Relaxed surfaces of Li6Rh2In (R-3m)

Miller indices refer to the conventional cell with roughly a = 7.7 Å, c = 7.9 Å. A slab's termination, or an adsorbate's site, needn't be the most stable one. Unless it was free, the lattice is the bulk crystal's, which may come from another functional.

A (11-20) slab (3 In, 18 Li and 6 Rh atoms), relaxed in RPBE with the first 15 atoms held:
27
Lattice="5.2246 0 0 -1.1624 6.8679 0 0 0 24.8661" pbc="T T F"
Li 0.844 2.717 5.917
Li 3.218 4.15 5.917
Li 0 0 6.076
In 2.612 0 7.046
Rh 4.011 2.255 7.446
Rh 0.051 4.613 7.446
Li 1.348 2.272 8.475
Li 2.714 4.596 8.475
Li 0 0 8.707
Li -0.581 3.434 9.814
Li 3.342 1.114 9.92
Li 0.72 5.754 9.92
Rh 0.663 1.12 11.183
In 2.031 3.434 11.183
Rh 3.4 5.748 11.183
Li 3.323 1.092 12.457
Li -0.581 3.434 12.534
Li 0.739 5.775 12.457
Li 0 0 13.655
Li 1.342 2.275 13.889
Li 2.72 4.593 13.889
Rh 4.009 2.254 14.918
Rh 0.053 4.614 14.918
In 2.612 0 15.321
Li 0 0 16.287
Li 0.844 2.716 16.448
Li 3.219 4.152 16.448

A (11-20) slab with H added as an adsorbate (1 H, 6 In, 36 Li and 12 Rh atoms), relaxed in RPBE with the first 30 atoms held:
55
Lattice="4.0622 6.8679 0 -6.387 6.8679 0 0 0 24.8661" pbc="T T F"
Li 0.844 2.717 5.917
Li -2.006 4.15 5.917
Li -0.319 9.585 5.917
Li -3.169 11.018 5.917
Li 0 0 6.076
Li -1.162 6.868 6.076
In -3.775 6.868 7.046
In 1.45 6.868 7.046
Rh -1.213 2.255 7.446
Rh 0.051 4.613 7.446
Rh -2.376 9.123 7.446
Rh -1.111 11.481 7.446
Li -2.511 4.596 8.475
Li 2.714 4.596 8.475
Li -5.039 9.14 8.475
Li 0.186 9.14 8.475
Li 0 0 8.707
Li -1.162 6.868 8.707
Li -0.581 3.434 9.814
Li -1.744 10.302 9.814
Li -4.504 5.754 9.92
Li 0.72 5.754 9.92
Li -3.045 7.982 9.92
Li 2.179 7.982 9.92
Rh 0.663 1.12 11.183
In -3.194 3.434 11.183
In 2.031 3.434 11.183
Rh -1.825 5.748 11.183
Rh 3.4 5.748 11.183
Rh -0.5 7.988 11.183
Li 1.976 7.838 12.436
Li -4.658 5.597 12.508
Li 0.546 5.601 12.51
Li -3.259 7.802 12.451
Li -0.591 3.162 12.61
Li -1.678 9.987 12.589
Li -1.074 7.221 13.645
Li -3.397 11.687 13.588
Li 0.129 0.329 13.67
Li -2.27 4.842 13.717
Li 1.501 2.582 14.01
Li 0.325 9.425 14.39
Rh -2.41 9.229 15.038
Rh -1.114 11.544 15.025
Rh -1.097 2.259 15.086
Rh 0.1 4.692 15.118
In 1.551 6.899 15.103
In -3.72 6.917 15.347
Li -3.714 11.246 16.061
H -0.596 3.514 16.262
Li -2.475 4.197 16.279
Li -1.02 7.024 16.304
Li -2.285 13.544 16.339
Li 1.021 2.455 16.564
Li -1.249 10.107 17.106

A (11-20) slab with H added as an adsorbate (1 H, 6 In, 36 Li and 12 Rh atoms), relaxed in RPBE with the first 30 atoms held:
55
Lattice="4.0622 6.8679 0 -6.387 6.8679 0 0 0 24.8661" pbc="T T F"
Li 0.844 2.717 5.917
Li -2.006 4.15 5.917
Li -0.319 9.585 5.917
Li -3.169 11.018 5.917
Li 0 0 6.076
Li -1.162 6.868 6.076
In -3.775 6.868 7.046
In 1.45 6.868 7.046
Rh -1.213 2.255 7.446
Rh 0.051 4.613 7.446
Rh -2.376 9.123 7.446
Rh -1.111 11.481 7.446
Li -2.511 4.596 8.475
Li 2.714 4.596 8.475
Li -5.039 9.14 8.475
Li 0.186 9.14 8.475
Li 0 0 8.707
Li -1.162 6.868 8.707
Li -0.581 3.434 9.814
Li -1.744 10.302 9.814
Li -4.504 5.754 9.92
Li 0.72 5.754 9.92
Li -3.045 7.982 9.92
Li 2.179 7.982 9.92
Rh 0.663 1.12 11.183
In -3.194 3.434 11.183
In 2.031 3.434 11.183
Rh -1.825 5.748 11.183
Rh 3.4 5.748 11.183
Rh -0.5 7.988 11.183
Li -4.291 5.842 12.481
Li 0.936 5.858 12.477
Li -2.899 8.094 12.496
Li 2.318 8.094 12.496
Li -1.803 10.558 12.537
Li -0.662 3.696 12.566
Li 1.102 2.074 13.63
Li -2.42 13.411 13.646
Li -1.251 6.525 13.67
Li -0.04 8.94 13.659
Li -3.757 11.178 14.306
Li -2.613 4.3 14.399
Rh -1.183 2.125 15.013
Rh 0.006 4.505 14.977
Rh -1.155 11.431 14.951
In -3.868 6.838 15.242
In 1.367 6.788 15.295
Rh -2.255 8.998 15.261
Li 1.494 2.666 16.173
Li 0.225 9.44 16.23
Li 3.965 6.941 16.327
Li -1.254 6.787 16.409
H -1.681 8.806 16.822
Li -1.154 3.632 17.053
Li -2.294 10.739 17.084

A (11-20) slab with CO added as an adsorbate (1 C, 6 In, 36 Li, 1 O and 12 Rh atoms), relaxed in RPBE with the first 30 atoms held:
56
Lattice="4.0622 6.8679 0 -6.387 6.8679 0 0 0 24.8661" pbc="T T F"
Li 0.844 2.717 5.917
Li -2.006 4.15 5.917
Li -0.319 9.585 5.917
Li -3.169 11.018 5.917
Li 0 0 6.076
Li -1.162 6.868 6.076
In -3.775 6.868 7.046
In 1.45 6.868 7.046
Rh -1.213 2.255 7.446
Rh 0.051 4.613 7.446
Rh -2.376 9.123 7.446
Rh -1.111 11.481 7.446
Li -2.511 4.596 8.475
Li 2.714 4.596 8.475
Li -5.039 9.14 8.475
Li 0.186 9.14 8.475
Li 0 0 8.707
Li -1.162 6.868 8.707
Li -0.581 3.434 9.814
Li -1.744 10.302 9.814
Li -4.504 5.754 9.92
Li 0.72 5.754 9.92
Li -3.045 7.982 9.92
Li 2.179 7.982 9.92
Rh 0.663 1.12 11.183
In -3.194 3.434 11.183
In 2.031 3.434 11.183
Rh -1.825 5.748 11.183
Rh 3.4 5.748 11.183
Rh -0.5 7.988 11.183
Li 2.004 7.772 12.372
Li 0.577 5.564 12.526
Li -4.669 5.651 12.514
Li -3.31 7.906 12.502
Li -1.759 10.11 12.507
Li -0.513 3.118 12.614
Li -1.147 7.099 13.612
Li 0.087 0.424 13.663
Li -2.345 4.754 13.667
Li 0.3 9.336 13.812
Li -3.372 11.641 13.877
Li 1.477 2.614 14.643
Rh -2.149 9.07 14.935
Rh -1.369 2.382 15.011
Rh -0.974 11.434 15.009
In 1.392 6.966 15.141
In -3.747 6.925 15.286
Rh 0.027 4.631 15.543
Li -2.576 4.464 16.239
Li -2.315 13.401 16.238
Li -1.174 6.867 16.442
Li 0.017 9.328 16.36
Li -2.916 10.478 16.852
C 1.104 4.597 16.989
Li -0.367 2.66 17.217
O 1.954 4.462 17.854

A (11-20) slab with CO added as an adsorbate (1 C, 6 In, 36 Li, 1 O and 12 Rh atoms), relaxed in RPBE with the first 30 atoms held:
56
Lattice="4.0622 6.8679 0 -6.387 6.8679 0 0 0 24.8661" pbc="T T F"
Li 0.844 2.717 5.917
Li -2.006 4.15 5.917
Li -0.319 9.585 5.917
Li -3.169 11.018 5.917
Li 0 0 6.076
Li -1.162 6.868 6.076
In -3.775 6.868 7.046
In 1.45 6.868 7.046
Rh -1.213 2.255 7.446
Rh 0.051 4.613 7.446
Rh -2.376 9.123 7.446
Rh -1.111 11.481 7.446
Li -2.511 4.596 8.475
Li 2.714 4.596 8.475
Li -5.039 9.14 8.475
Li 0.186 9.14 8.475
Li 0 0 8.707
Li -1.162 6.868 8.707
Li -0.581 3.434 9.814
Li -1.744 10.302 9.814
Li -4.504 5.754 9.92
Li 0.72 5.754 9.92
Li -3.045 7.982 9.92
Li 2.179 7.982 9.92
Rh 0.663 1.12 11.183
In -3.194 3.434 11.183
In 2.031 3.434 11.183
Rh -1.825 5.748 11.183
Rh 3.4 5.748 11.183
Rh -0.5 7.988 11.183
Li -3.277 7.771 12.402
Li -4.692 5.568 12.509
Li 0.564 5.655 12.496
Li 1.95 7.893 12.493
Li -0.474 3.169 12.559
Li -1.705 9.966 12.691
Li 0.152 0.405 13.645
Li -2.211 4.777 13.606
Li -3.455 11.788 13.639
Li -1 7.247 13.703
Li 1.549 2.634 14.365
Li 0.335 9.533 14.505
Rh -1.053 2.449 14.978
Rh -1.15 11.636 15.03
Rh 0.022 4.874 15.069
In -3.55 6.812 15.162
In 1.588 7.069 15.333
Rh -2.438 9.295 15.6
Li -2.366 4.286 16.242
Li 2.613 4.593 16.207
Li -6.167 7.02 16.305
Li -1.006 7.087 16.52
Li 0.339 3.136 17.083
C -3.486 9.223 17.071
Li -1.069 10.587 17.285
O -4.364 9.278 17.92

A (11-20) slab with CO added as an adsorbate (1 C, 6 In, 36 Li, 1 O and 12 Rh atoms), relaxed in RPBE with the first 30 atoms held:
56
Lattice="4.0622 6.8679 0 -6.387 6.8679 0 0 0 24.8661" pbc="T T F"
Li 0.844 2.717 5.917
Li -2.006 4.15 5.917
Li -0.319 9.585 5.917
Li -3.169 11.018 5.917
Li 0 0 6.076
Li -1.162 6.868 6.076
In -3.775 6.868 7.046
In 1.45 6.868 7.046
Rh -1.213 2.255 7.446
Rh 0.051 4.613 7.446
Rh -2.376 9.123 7.446
Rh -1.111 11.481 7.446
Li -2.511 4.596 8.475
Li 2.714 4.596 8.475
Li -5.039 9.14 8.475
Li 0.186 9.14 8.475
Li 0 0 8.707
Li -1.162 6.868 8.707
Li -0.581 3.434 9.814
Li -1.744 10.302 9.814
Li -4.504 5.754 9.92
Li 0.72 5.754 9.92
Li -3.045 7.982 9.92
Li 2.179 7.982 9.92
Rh 0.663 1.12 11.183
In -3.194 3.434 11.183
In 2.031 3.434 11.183
Rh -1.825 5.748 11.183
Rh 3.4 5.748 11.183
Rh -0.5 7.988 11.183
Li -4.29 5.872 12.448
Li 0.953 5.878 12.467
Li -2.881 8.131 12.537
Li 2.325 8.101 12.491
Li -1.759 10.56 12.511
Li -0.652 3.716 12.55
Li 1.033 2.061 13.641
Li -1.221 6.492 13.649
Li -0.024 8.926 13.695
Li -2.428 13.39 13.654
Li -3.759 11.15 14.195
Li -2.613 4.311 14.351
Rh -1.14 11.409 14.898
Rh -1.244 2.168 15.003
Rh 0.015 4.497 14.993
In -3.871 6.812 15.191
In 1.41 6.76 15.315
Rh -2.29 8.993 15.582
Li 1.519 2.721 16.184
Li -0.082 0.332 16.312
Li 0.249 9.515 16.273
Li -1.222 6.577 16.393
Li -2.541 11.195 16.929
Li -1.093 3.563 17.103
C -2.145 8.767 17.387
O -2.079 8.593 18.568

A (11-20) slab (6 In, 36 Li and 12 Rh atoms), relaxed in RPBE with the first 30 atoms held:
54
Lattice="4.0622 6.8679 0 -6.387 6.8679 0 0 0 24.8661" pbc="T T F"
Li 0.844 2.717 5.917
Li -2.006 4.15 5.917
Li -0.319 9.585 5.917
Li -3.169 11.018 5.917
Li 0 0 6.076
Li -1.162 6.868 6.076
In -3.775 6.868 7.046
In 1.45 6.868 7.046
Rh -1.213 2.255 7.446
Rh 0.051 4.613 7.446
Rh -2.376 9.123 7.446
Rh -1.111 11.481 7.446
Li -2.511 4.596 8.475
Li 2.714 4.596 8.475
Li -5.039 9.14 8.475
Li 0.186 9.14 8.475
Li 0 0 8.707
Li -1.162 6.868 8.707
Li -0.581 3.434 9.814
Li -1.744 10.302 9.814
Li -4.504 5.754 9.92
Li 0.72 5.754 9.92
Li -3.045 7.982 9.92
Li 2.179 7.982 9.92
Rh 0.663 1.12 11.183
In -3.194 3.434 11.183
In 2.031 3.434 11.183
Rh -1.825 5.748 11.183
Rh 3.4 5.748 11.183
Rh -0.5 7.988 11.183
Li -4.642 5.645 12.493
Li 0.581 5.644 12.492
Li -3.25 7.879 12.48
Li 1.973 7.878 12.48
Li -0.51 3.186 12.56
Li -1.672 10.057 12.561
Li -2.282 4.81 13.637
Li -3.448 11.678 13.637
Li 0.112 0.326 13.659
Li -1.05 7.195 13.659
Li 1.461 2.557 14.338
Li 0.299 9.427 14.337
Rh -1.146 2.358 14.96
Rh 0.033 4.746 15.018
Rh -2.309 9.225 14.96
Rh -1.133 11.616 15.018
In -3.654 6.93 15.297
In 1.57 6.931 15.296
Li -2.559 4.254 16.163
Li -3.722 11.123 16.164
Li -6.254 6.901 16.356
Li -1.029 6.897 16.355
Li 0.056 3.167 17.026
Li -1.104 10.03 17.024
